Relaxed surfaces of SrCu6In6 (Immm)

Miller indices refer to the conventional cell with roughly a = 5.5 Å, b = 9.4 Å, c = 9.4 Å. A slab's termination, or an adsorbate's site, needn't be the most stable one. Unless it was free, the lattice is the bulk crystal's, which may come from another functional.

A (011) slab (12 Cu, 12 In and 2 Sr atoms), relaxed in RPBE with the first 17 atoms held:
26
Lattice="5.55 0 0 2.775 6.7488 0 0 0 27.6205" pbc="T T F"
In 5.55 1.177 6.344
Cu 2.775 5.239 7.083
In 2.775 2.361 7.206
In 5.55 4.623 7.2
Cu 1.406 0.073 8.652
Cu 4.144 0.073 8.652
In 5.55 2.282 9.626
In 2.775 4.403 9.591
Cu 2.775 1.586 10.326
In 5.55 5.464 10.645
Sr 0 0 11.922
Cu 1.388 3.374 11.922
Cu 4.163 3.374 11.922
In 2.775 1.285 13.199
Cu 5.55 5.163 13.518
In 2.775 4.467 14.218
In 5.55 2.346 14.253
Cu 4.109 6.745 15.269
Cu 6.992 6.745 15.269
In 2.775 2.219 16.272
In 5.55 4.594 16.313
Cu 5.55 1.465 17.096
In 2.775 5.501 17.625
Cu 4.23 3.265 18.337
Cu 6.87 3.265 18.337
Sr 2.775 0.259 18.906

A (011) slab (12 Cu, 12 In and 2 Sr atoms), relaxed in RPBE with the first 18 atoms held:
26
Lattice="5.55 0 0 2.775 6.7488 0 0 0 27.6205" pbc="T T F"
Sr 2.775 0.258 6.215
Cu 4.231 3.274 6.765
Cu 6.869 3.274 6.765
In 2.775 5.507 7.504
Cu 5.55 1.473 8.02
In 2.775 2.249 8.831
In 5.55 4.585 8.8
Cu 1.388 0.021 9.824
Cu 4.163 0.021 9.824
In 5.55 2.346 10.867
In 2.775 4.467 10.903
Cu 5.55 5.163 11.603
In 2.775 1.285 11.922
Sr 0 0 13.199
Cu 1.388 3.374 13.199
Cu 4.163 3.374 13.199
In 5.55 5.464 14.476
Cu 2.775 1.586 14.795
In 2.775 4.299 15.482
In 5.55 2.368 15.602
Cu 1.39 0.076 16.444
Cu 4.16 0.076 16.444
In 5.55 4.673 17.946
In 2.775 2.356 17.957
Cu 2.775 5.223 17.978
In 5.55 1.141 18.788

A (011) slab with CO added as an adsorbate (1 C, 12 Cu, 12 In, 1 O and 2 Sr atoms), relaxed in RPBE with the first 17 atoms held:
28
Lattice="5.55 0 0 2.775 6.7488 0 0 0 27.6205" pbc="T T F"
In 5.55 1.177 6.344
Cu 2.775 5.239 7.083
In 2.775 2.361 7.206
In 5.55 4.623 7.2
Cu 1.406 0.073 8.652
Cu 4.144 0.073 8.652
In 5.55 2.282 9.626
In 2.775 4.403 9.591
Cu 2.775 1.586 10.326
In 5.55 5.464 10.645
Sr 0 0 11.922
Cu 1.388 3.374 11.922
Cu 4.163 3.374 11.922
In 2.775 1.285 13.199
Cu 5.55 5.163 13.518
In 2.775 4.467 14.218
In 5.55 2.346 14.253
Cu 1.37 0.018 15.25
Cu 4.18 0.018 15.25
In 5.551 4.555 16.272
In 2.775 2.28 16.368
Cu 5.55 1.542 17.006
In 2.776 5.555 17.5
Cu 4.251 3.361 18.478
Cu 6.85 3.36 18.478
Sr 2.777 0.222 18.958
C 5.551 4.11 19.767
O 5.551 4.904 20.685

A (011) slab with CO added as an adsorbate (1 C, 12 Cu, 12 In, 1 O and 2 Sr atoms), relaxed in RPBE with the first 17 atoms held:
28
Lattice="5.55 0 0 2.775 6.7488 0 0 0 27.6205" pbc="T T F"
In 5.55 1.177 6.344
Cu 2.775 5.239 7.083
In 2.775 2.361 7.206
In 5.55 4.623 7.2
Cu 1.406 0.073 8.652
Cu 4.144 0.073 8.652
In 5.55 2.282 9.626
In 2.775 4.403 9.591
Cu 2.775 1.586 10.326
In 5.55 5.464 10.645
Sr 0 0 11.922
Cu 1.388 3.374 11.922
Cu 4.163 3.374 11.922
In 2.775 1.285 13.199
Cu 5.55 5.163 13.518
In 2.775 4.467 14.218
In 5.55 2.346 14.253
Cu 4.143 6.746 15.282
Cu 6.963 6.739 15.267
In 2.806 2.245 16.289
In 5.532 4.556 16.328
Cu 5.564 1.477 17.039
In 2.762 5.455 17.511
Cu 1.383 3.321 18.394
Cu 4.196 3.227 18.49
Sr 2.619 0.343 19.049
C 5.63 2.085 19.227
O 5.81 1.198 20.091

A (011) slab with CO added as an adsorbate (1 C, 12 Cu, 12 In, 1 O and 2 Sr atoms), relaxed in RPBE with the first 17 atoms held:
28
Lattice="5.55 0 0 2.775 6.7488 0 0 0 27.6205" pbc="T T F"
In 5.55 1.177 6.344
Cu 2.775 5.239 7.083
In 2.775 2.361 7.206
In 5.55 4.623 7.2
Cu 1.406 0.073 8.652
Cu 4.144 0.073 8.652
In 5.55 2.282 9.626
In 2.775 4.403 9.591
Cu 2.775 1.586 10.326
In 5.55 5.464 10.645
Sr 0 0 11.922
Cu 1.388 3.374 11.922
Cu 4.163 3.374 11.922
In 2.775 1.285 13.199
Cu 5.55 5.163 13.518
In 2.775 4.467 14.218
In 5.55 2.346 14.253
Cu 4.142 6.739 15.279
Cu 6.959 6.739 15.279
In 2.775 2.248 16.286
In 5.55 4.555 16.337
Cu 5.55 1.489 17.018
In 2.775 5.455 17.519
Cu 1.374 3.273 18.45
Cu 4.176 3.273 18.45
Sr 2.775 0.361 19.057
C 5.55 2.076 19.218
O 5.55 1.155 20.065

A (011) slab with CO added as an adsorbate (1 C, 12 Cu, 12 In, 1 O and 2 Sr atoms), relaxed in RPBE with the first 17 atoms held:
28
Lattice="5.55 0 0 2.775 6.7488 0 0 0 27.6205" pbc="T T F"
In 5.55 1.177 6.344
Cu 2.775 5.239 7.083
In 2.775 2.361 7.206
In 5.55 4.623 7.2
Cu 1.406 0.073 8.652
Cu 4.144 0.073 8.652
In 5.55 2.282 9.626
In 2.775 4.403 9.591
Cu 2.775 1.586 10.326
In 5.55 5.464 10.645
Sr 0 0 11.922
Cu 1.388 3.374 11.922
Cu 4.163 3.374 11.922
In 2.775 1.285 13.199
Cu 5.55 5.163 13.518
In 2.775 4.467 14.218
In 5.55 2.346 14.253
Cu 6.966 6.734 15.23
Cu 1.362 0.034 15.279
In 2.864 2.253 16.313
In 5.513 4.556 16.293
Cu 5.537 1.524 17.045
In 2.738 5.554 17.492
Cu 1.366 3.277 18.278
Cu 4.252 3.33 18.485
Sr 2.735 0.202 18.921
C 4.708 4.17 20.057
O 5.031 4.983 20.864

A (101) slab (18 Cu, 18 In and 3 Sr atoms), relaxed in r2SCAN with the first 13 atoms held:
39
Lattice="7.1076 0 0 -1.078 7.0254 0 0 0 28.0037" pbc="T T F"
In 4.915 1.882 12.386
In 1.035 5.212 12.55
Cu 2.52 0.887 13.274
Cu 0.395 2.551 13.274
Cu 5.535 4.4 13.274
Cu 3.568 6.249 13.274
In 2.928 3.587 13.999
In -0.952 6.917 14.162
Cu 1.487 1.774 15.617
Sr 5.041 1.774 15.617
In -0.021 4.158 15.617
Cu 4.502 5.286 15.617
In 1.917 6.415 15.617
In 7.103 0.004 7.68
In 2.998 3.527 8.036
Cu 2.428 0.877 8.829
Cu 0.476 2.556 8.825
Cu 5.531 4.493 8.829
Cu 3.575 6.167 8.825
In 5.016 1.795 9.091
In 0.996 5.245 9.126
Sr 7.091 0.014 10.914
In 2.044 2.437 11.038
Cu -0.541 3.535 10.975
In 3.93 4.636 11.038
Cu 2.453 7.024 10.975
In 2.862 3.644 17.193
In -1.031 6.985 17.292
Cu 2.582 1.004 17.855
Cu 0.435 2.637 17.856
Cu 5.429 4.321 17.855
Cu 3.489 6.196 17.856
In 0.87 5.353 18.855
In 5.144 1.685 18.955
Cu 3.514 0.024 20.015
Cu 6.538 3.548 20.015
In 0.94 1.115 20.252
In 5.07 5.927 20.252
Sr 2.974 3.548 20.75

A (101) slab (36 Cu, 36 In and 6 Sr atoms), relaxed in r2SCAN with the first 30 atoms held:
78
Lattice="7.1076 0 0 2.156 14.0507 0 0 0 29.4587" pbc="T T F"
In 2.193 1.882 12.386
In 3.271 8.907 12.386
In 6.073 5.212 12.55
In 7.151 12.237 12.55
Cu 4.587 0.887 13.274
Cu 6.713 2.551 13.274
Cu 1.572 4.4 13.274
Cu 3.539 6.249 13.274
Cu 5.665 7.912 13.274
Cu 7.791 9.576 13.274
Cu 2.65 11.425 13.274
Cu 4.617 13.274 13.274
In 4.18 3.587 13.999
In 5.258 10.613 13.999
In 8.059 6.917 14.162
In 9.137 13.942 14.162
Sr 2.067 1.774 15.617
Cu 5.62 1.774 15.617
In 7.128 4.158 15.617
Cu 2.606 5.286 15.617
In 5.191 6.415 15.617
Sr 3.145 8.799 15.617
Cu 6.698 8.799 15.617
In 8.206 11.183 15.617
Cu 3.684 12.312 15.617
In 6.269 13.44 15.617
In 4.26 3.656 17.072
In 5.338 10.681 17.072
In 8.139 6.986 17.236
In 9.217 14.011 17.236
In 2.17 14.033 7.687
In 4.171 3.554 8.144
In 5.14 10.505 8.092
In 6.341 5.371 8.701
In 2.952 8.678 8.658
Cu 4.759 0.922 8.834
Cu 2.586 11.439 8.838
Cu 4.543 13.111 8.807
Cu 6.712 2.606 8.85
Cu 1.66 4.363 8.908
Cu 3.71 6.139 8.911
Cu 5.595 7.929 8.904
Cu 7.64 9.69 8.892
In 2.147 1.715 9.069
In 7.138 12.319 9.139
Sr 1.091 7.033 10.732
Sr 0.019 0.01 10.919
In 5.096 2.463 11.042
Cu 0.559 3.534 11.021
Cu 8.702 10.57 11.017
In 4.226 11.627 11.029
Cu 5.722 14.044 10.955
In 3.21 4.653 11.071
Cu 4.665 7.024 11.053
In 6.115 9.441 11.061
Cu 1.696 4.305 17.839
Cu 3.61 6.2 17.842
Cu 5.58 8.046 17.833
Cu 4.542 1.015 17.899
Cu 6.682 2.625 17.85
Cu 7.738 9.653 17.867
Cu 2.764 11.347 17.895
Cu 4.686 13.221 17.861
In 7.271 12.347 18.618
In 6.236 5.346 18.808
In 2.038 1.668 18.96
In 2.997 8.761 18.972
Cu 0.601 3.548 19.983
Cu 4.647 7.057 19.965
Cu 8.65 10.645 20.081
Cu 5.829 13.993 20.093
In 6.248 1.207 20.249
In 2.034 5.937 20.201
In 7.209 8.11 20.209
In 3.207 12.993 20.229
Sr 4.145 3.57 20.736
Sr 5.202 10.554 20.775
In 7.672 12.682 21.712

A (110) slab (18 Cu, 18 In and 3 Sr atoms), relaxed in r2SCAN with the first 13 atoms held:
39
Lattice="7.1076 0 0 0.9887 7.0385 0 0 0 28.2015" pbc="T T F"
Cu 5.635 4.899 12.378
In 2.046 1.779 12.734
In 4.915 0.436 13.485
Cu 6.569 2.621 13.485
In 1.115 4.806 13.485
Cu 3.509 6.14 13.485
In 3.983 3.463 14.237
Cu 0.395 0.343 14.593
In 2.928 0.634 15.824
Cu 5.535 1.723 15.824
In 1.035 2.811 15.824
Cu 2.476 5.242 15.824
Sr 6.03 5.242 15.824
In 3.851 3.348 8.167
Cu 7.783 6.766 8.245
In 6.981 2.35 8.599
In 3.298 6.586 8.599
Cu 4.625 0.86 9.03
Cu 1.495 4.46 9.03
In 5.966 5.187 9.339
Cu 2.385 2.073 9.996
Sr 8.085 7.028 11.09
In 5.021 2.455 11.179
Cu 7.57 3.483 11.177
In 3.129 4.63 11.179
Cu 4.503 7.012 11.177
Cu 3.54 3.077 17.022
In 0.022 0.019 17.506
Cu 4.495 0.788 18.038
Cu 1.406 4.341 18.038
In 6.025 3.018 18.189
In 3.827 5.547 18.189
In 1.987 1.727 19.129
Cu 6.454 5.611 19.169
Cu 7.55 3.568 20.238
Cu 4.583 6.98 20.238
In 6.07 1.014 20.55
In 1.848 5.87 20.55
Sr 4.143 3.602 21.005

A (001) slab (18 Cu, 18 In and 3 Sr atoms), relaxed in r2SCAN with the first 13 atoms held:
39
Lattice="5.4202 0 0 0 9.2581 0 0 0 27.947" pbc="T T F"
In 2.71 4.629 12.363
In 2.71 0 12.688
Cu 1.355 2.315 13.252
Cu 4.065 2.315 13.252
Cu 1.355 6.944 13.252
Cu 4.065 6.944 13.252
In 0 4.629 13.816
In 0 0 14.141
In 2.71 1.487 15.584
Cu 0 2.437 15.584
Sr 2.71 4.629 15.584
Cu 0 6.822 15.584
In 2.71 7.771 15.584
In 0 0 7.624
In 0 4.629 8.004
Cu 1.298 2.272 8.794
Cu 4.122 2.272 8.794
Cu 1.298 6.986 8.794
Cu 4.122 6.986 8.794
In 2.71 0 8.851
In 2.71 4.629 9.217
Sr 0 0 10.864
Cu 2.71 2.215 10.953
In 0 3.186 10.99
In 0 6.072 10.99
Cu 2.71 7.043 10.953
In 0 0 17.122
In 0 4.629 17.386
Cu 1.342 2.341 17.819
Cu 4.078 2.341 17.819
Cu 1.342 6.917 17.819
Cu 4.078 6.917 17.819
In 2.71 0 18.591
In 2.71 4.629 19.023
Cu 2.71 2.215 19.947
Cu 2.71 7.043 19.947
In 0 3.189 20.274
In 0 6.069 20.274
Sr 0 0 20.632

A (010) slab (18 Cu, 18 In and 3 Sr atoms), relaxed in r2SCAN with the first 13 atoms held:
39
Lattice="5.4202 0 0 0 9.3264 0 0 0 27.7997" pbc="T T F"
In 2.71 1.443 12.329
In 0 2.896 12.329
Sr 2.71 4.663 12.329
In 0 6.431 12.329
In 2.71 7.884 12.329
In 0 0 13.816
Cu 0 4.663 14.522
Cu 1.355 2.332 14.644
Cu 4.065 2.332 14.644
Cu 1.355 6.995 14.644
Cu 4.065 6.995 14.644
Cu 2.71 0 14.766
In 2.71 4.663 15.471
Sr 0 0 7.243
In 2.71 1.844 7.682
In 0 3.251 7.715
In 0 6.075 7.715
In 2.71 7.483 7.682
In 2.71 4.663 9.138
Cu 2.71 0 9.85
Cu 1.37 2.364 10.045
Cu 4.05 2.364 10.045
Cu 1.37 6.962 10.045
Cu 4.05 6.962 10.045
Cu 0 4.663 10.22
In 0 0 10.61
In 2.71 1.81 16.943
In 0 3.233 16.921
In 0 6.093 16.921
In 2.71 7.516 16.943
Sr 0 0 16.982
Cu 2.71 0 19.099
Cu 1.307 2.28 19.181
Cu 4.113 2.28 19.181
Cu 0 4.663 19.215
Cu 1.307 7.047 19.181
Cu 4.113 7.047 19.181
In 2.71 4.663 19.37
In 0 0 20.051

A (100) slab (24 Cu, 24 In and 4 Sr atoms), relaxed in r2SCAN:
52
Lattice="9.2581 0 0 0 9.3264 0 0 0 26.2404" pbc="T T F"
Cu 7.005 2.335 8.305
Cu 2.253 6.992 8.305
Sr 0 0 8.36
In 4.512 2.933 8.815
In 4.746 6.393 8.815
In 0.1 3.23 8.948
In 9.158 6.096 8.948
In 6.082 0.01 9.14
In 3.176 9.316 9.14
Cu 6.8 4.616 9.315
Cu 2.459 4.71 9.315
Cu 2.323 2.343 10.366
Cu 6.935 6.983 10.366
Cu 6.849 2.386 10.711
Cu 2.409 6.941 10.711
In 0.006 1.65 11.615
In 9.252 7.676 11.615
Sr 4.629 4.663 11.734
Cu 7.055 0.007 11.799
In 4.594 1.466 11.772
In 1.44 4.652 11.817
In 7.819 4.674 11.817
In 4.665 7.861 11.772
Cu 2.203 9.319 11.799
Cu 2.312 2.332 13.02
Cu 6.946 6.994 13.02
Cu 6.941 2.331 13.22
Cu 2.317 6.995 13.22
In 6.069 0.011 14.423
Cu 2.426 4.656 14.442
Cu 6.832 4.67 14.442
In 3.19 9.315 14.423
Sr 0 0 14.506
In 9.223 3.198 14.469
In 0.036 6.129 14.469
In 4.635 3.013 14.625
In 4.623 6.313 14.625
Cu 2.22 2.278 15.529
Cu 7.038 7.049 15.529
Cu 6.952 2.32 15.875
Cu 2.306 7.007 15.875
Cu 2.171 0.047 16.925
Cu 7.088 9.279 16.925
In 1.453 4.653 17.1
In 7.805 4.673 17.1
In 4.729 1.433 17.292
In 4.529 7.893 17.292
In 9.141 1.73 17.425
In 0.117 7.596 17.425
Cu 2.376 2.329 17.935
Sr 4.629 4.663 17.88
Cu 6.882 6.998 17.935

A (112) slab (24 Cu, 24 In and 4 Sr atoms), relaxed in r2SCAN with the first 20 atoms held:
52
Lattice="7.1076 0 0 3.1447 9.9692 0 0 0 28.4572" pbc="T T F"
Sr 0 0 11.872
Cu 3.554 0 11.872
Cu 1.572 4.985 11.872
In 2.193 2.345 12.271
Cu 6.713 3.353 12.741
In 4.18 4.608 12.893
In 5.191 7.865 12.992
Cu 4.587 1.884 13.523
Cu 2.606 6.869 13.523
In 7.128 5.873 14.053
In 8.139 9.129 14.152
Cu 2.461 0.416 14.305
In 6.981 1.423 14.774
Sr 2.067 3.768 15.174
Cu 5.62 3.768 15.174
Cu 3.639 8.753 15.174
In 4.26 6.114 15.573
Cu 8.78 7.121 16.043
In 6.246 8.377 16.196
In 4.113 1.664 16.295
In 5.694 3.739 8.118
Sr 7.819 6.44 8.102
Cu 1.098 2.874 8.177
In 3.283 8.464 8.833
Cu 4.571 6.187 8.86
Cu 6.685 1.124 8.969
In 2.35 0.747 9.252
In 2.931 4.185 9.517
Cu 7.924 9.545 9.629
Cu 5.657 8.138 10.223
Cu 7.531 3.097 10.444
In 4.91 2.145 10.683
In 6.109 5.377 10.843
Cu 3.528 6.612 11.11
In 8.103 7.569 11.378
Cu 1.552 0.663 16.772
Cu 6.618 5.667 16.861
In 9.232 9.618 17.277
In 6.972 2.954 17.471
Cu 4.508 4.179 17.491
In 1.93 5.26 18.013
Cu 2.528 2.597 18.218
Cu 7.633 7.56 18.386
Sr 4.18 7.558 18.89
In 3.173 0.083 19.051
Cu 0.56 0.906 19.153
In 6.155 5.081 19.711
Cu 3.609 4.296 19.821
Cu 8.761 9.334 19.816
In 5.281 2.09 19.988
In 1.298 3.142 20.599
In 8.635 6.523 20.788

A (031) slab (24 Cu, 24 In and 4 Sr atoms), relaxed in r2SCAN with the first 21 atoms held:
52
Lattice="5.4202 0 0 2.7101 14.7355 0 0 0 28.0288" pbc="T T F"
In 5.42 0.987 12.042
Sr 2.71 5.881 12.095
In 5.42 10.776 12.148
Cu 4.065 13.249 12.095
Cu 6.775 13.249 12.095
In 5.42 7.559 12.65
Cu 2.71 0.689 12.943
In 2.71 8.939 13.106
Cu 1.355 2.941 13.56
Cu 4.065 2.941 13.56
In 2.71 11.678 14.013
Cu 5.42 5.193 14.176
In 5.42 13.058 14.469
Sr 0 0 15.024
Cu 1.355 7.368 15.024
Cu 4.065 7.368 15.024
In 5.42 9.841 14.972
In 2.71 4.894 15.077
In 2.71 1.678 15.58
Cu 2.71 9.543 15.873
In 5.42 3.058 16.036
In 5.42 3.358 8.041
Cu 2.71 3.209 8.494
Sr 5.42 11.107 8.886
In 2.71 7.46 9.135
Cu 1.423 5.176 9.245
Cu 3.997 5.176 9.245
Cu 1.198 1.411 9.334
Cu 4.222 1.411 9.334
In 2.71 13.369 9.47
Cu 5.42 7.065 9.96
In 5.42 14.298 10.149
Cu 4.035 9.013 10.731
Cu 6.805 9.013 10.731
In 2.71 2.744 11.121
Cu 2.71 11.169 11.235
In 5.42 4.171 11.409
Cu 4.064 11.802 16.482
Cu 6.776 11.802 16.482
Cu 5.42 14.039 17.004
In 5.42 5.759 17.077
In 2.71 7.07 17.402
Cu 1.341 1.346 17.83
Cu 4.079 1.346 17.83
In 2.71 13.682 18.102
Sr 5.42 8.814 18.236
In 2.71 3.811 18.323
Cu 5.42 3.443 18.581
In 2.71 10.636 18.607
In 5.42 12.06 19.006
In 2.71 0.096 19.947
In 5.42 1.371 20.271

A (010) slab (36 Cu, 36 In and 6 Sr atoms), relaxed in r2SCAN:
78
Lattice="5.4202 0 0 0 18.6527 0 0 0 29.2871" pbc="T T F"
Sr 0 18.624 7.275
In 2.71 1.982 7.677
In 2.71 16.609 7.681
In 0 3.435 7.914
In 0 15.159 7.897
In 2.71 13.743 8.94
In 2.71 4.832 9.025
Cu 2.71 0.001 9.844
In 0 9.293 9.868
Cu 1.392 2.361 10.088
Cu 4.028 2.361 10.088
Cu 1.431 6.98 10.129
Cu 3.989 6.98 10.129
Cu 2.71 9.303 10.095
Cu 1.427 11.623 10.113
Cu 3.994 11.623 10.113
Cu 1.381 16.291 10.069
Cu 4.039 16.291 10.069
Cu 0 4.783 10.213
Cu 0 13.832 10.195
In 0 0.006 10.624
Sr 2.71 13.968 12.159
In 2.71 1.433 12.344
In 0 2.894 12.345
Sr 2.71 4.675 12.261
In 0 12.125 12.348
In 0 15.763 12.328
In 2.71 17.218 12.324
In 0 6.504 12.363
In 2.71 7.9 12.422
In 2.71 10.728 12.412
In 0 0.017 13.787
In 0 9.307 13.892
Cu 0 13.986 14.436
Cu 0 4.668 14.527
Cu 1.355 2.332 14.644
Cu 4.065 2.332 14.644
Cu 1.355 11.658 14.644
Cu 4.065 11.658 14.644
Cu 1.353 16.342 14.623
Cu 4.067 16.342 14.623
Cu 1.357 6.973 14.664
Cu 4.063 6.973 14.664
Cu 2.71 18.648 14.76
Cu 2.71 9.33 14.851
In 2.71 14.009 15.395
In 2.71 4.646 15.5
In 2.71 1.769 16.942
In 0 3.23 16.943
In 2.71 11.191 16.939
In 0 12.588 16.875
In 0 15.416 16.865
In 2.71 16.812 16.924
In 0 6.098 16.963
In 2.71 7.553 16.959
Sr 0 18.641 17.026
Sr 0 9.348 17.128
In 2.71 4.657 18.663
Cu 2.71 9.484 19.093
Cu 2.71 18.533 19.074
Cu 1.318 2.302 19.199
Cu 4.103 2.302 19.199
Cu 1.329 7.025 19.218
Cu 4.091 7.025 19.218
Cu 1.284 11.692 19.174
Cu 4.137 11.692 19.174
Cu 0 14.013 19.192
Cu 1.279 16.336 19.158
Cu 4.141 16.336 19.158
Cu 0 4.663 19.443
In 2.71 14.023 19.419
In 0 9.573 20.347
In 0 18.484 20.262
In 2.71 1.228 21.374
In 2.71 8.157 21.39
In 0 2.681 21.61
In 0 6.707 21.606
Sr 2.71 4.692 22.012
